Relaxed structures from a DFT study of these cases:
- the step along [1-210] (that of faces tilted towards (10-10)) on the (10-11) surface of Ru (P63/mmc); unreconstructed, terrace ending in a close pair of planes, one layer high, from the vicinal (20-21) surface with terraces 8.5 Å wide
- the (20-21) surface of Ru (P63/mmc); unreconstructed, terrace ending in a close pair of planes, vicinal to (10-11)

They can include metastable forms, forms that only their symmetry keeps from distorting, and reference structures, such as a clean host or a free molecule. Many lattices were held, and may come from another functional.

A slab (32 Ru atoms), relaxed in PBEsol:
32
Lattice="2.6867 0 0 1.3434 8.7842 0 0 0 29.8" pbc="T T F"
Ru 2.687 3.125 6.166
Ru 2.687 5.499 7.023
Ru 1.343 7.695 7.242
Ru 2.687 1.439 8.056
Ru 1.343 3.658 8.291
Ru 1.343 6.122 9.185
Ru 2.687 8.379 9.361
Ru 1.343 2.019 10.294
Ru 2.687 4.287 10.525
Ru 2.687 6.739 11.452
Ru 2.687 0.199 11.634
Ru 2.687 2.653 12.563
Ru 1.343 4.903 12.757
Ru 1.343 7.35 13.685
Ru 1.343 0.812 13.87
Ru 1.343 3.266 14.794
Ru 2.687 5.518 15.006
Ru 2.687 7.972 15.93
Ru 2.687 1.434 16.115
Ru 2.687 3.881 17.043
Ru 1.343 6.131 17.237
Ru 1.343 8.585 18.166
Ru 1.343 2.046 18.348
Ru 1.343 4.497 19.275
Ru 2.687 6.766 19.506
Ru 1.343 0.405 20.439
Ru 2.687 2.662 20.615
Ru 2.687 5.126 21.509
Ru 1.343 7.345 21.744
Ru 2.687 1.089 22.558
Ru 1.343 3.285 22.777
Ru 1.343 5.66 23.634

A slab (22 Ru atoms), relaxed in PBEsol:
22
Lattice="2.6867 0 0 1.3434 8.7842 0 0 0 24.2" pbc="T T F"
Ru 2.015 6.085 6.171
Ru 2.015 8.459 7.025
Ru 2.015 1.874 7.239
Ru 2.015 4.396 8.059
Ru 3.358 6.617 8.294
Ru 2.015 0.303 9.182
Ru 0.672 2.557 9.369
Ru 3.358 4.986 10.301
Ru 2.015 7.252 10.529
Ru 0.672 0.92 11.45
Ru 2.015 3.167 11.633
Ru 2.015 5.618 12.567
Ru 3.358 7.864 12.75
Ru 2.015 1.532 13.671
Ru 0.672 3.798 13.899
Ru 3.358 6.227 14.831
Ru 2.015 8.481 15.018
Ru 0.672 2.167 15.906
Ru 2.015 4.388 16.141
Ru 2.015 6.91 16.961
Ru 2.015 0.325 17.175
Ru 2.015 2.699 18.029

A slab (32 Ru atoms), relaxed in PBEsol:
32
Lattice="2.6867 0 0 1.3434 8.7842 0 0 0 29" pbc="T T F"
Ru 2.015 3.18 6.106
Ru 3.358 5.376 6.295
Ru 3.358 7.863 7.159
Ru 0.672 1.294 7.314
Ru 0.672 3.783 8.229
Ru 2.015 6.016 8.427
Ru 2.015 8.447 9.337
Ru 2.015 1.919 9.529
Ru 2.015 4.38 10.493
Ru 3.358 6.63 10.679
Ru 2.015 0.303 11.603
Ru 0.672 2.545 11.792
Ru 3.358 4.999 12.731
Ru 2.015 7.249 12.912
Ru 0.672 0.913 13.836
Ru 2.015 3.163 14.037
Ru 2.015 5.621 14.963
Ru 3.358 7.871 15.164
Ru 2.015 1.535 16.088
Ru 0.672 3.786 16.269
Ru 3.358 6.239 17.208
Ru 2.015 8.482 17.397
Ru 0.672 2.154 18.321
Ru 2.015 4.405 18.507
Ru 2.015 6.865 19.471
Ru 2.015 0.338 19.663
Ru 2.015 2.768 20.573
Ru 3.358 5.002 20.771
Ru 3.358 7.49 21.686
Ru 0.672 0.921 21.841
Ru 0.672 3.408 22.705
Ru 2.015 5.604 22.894
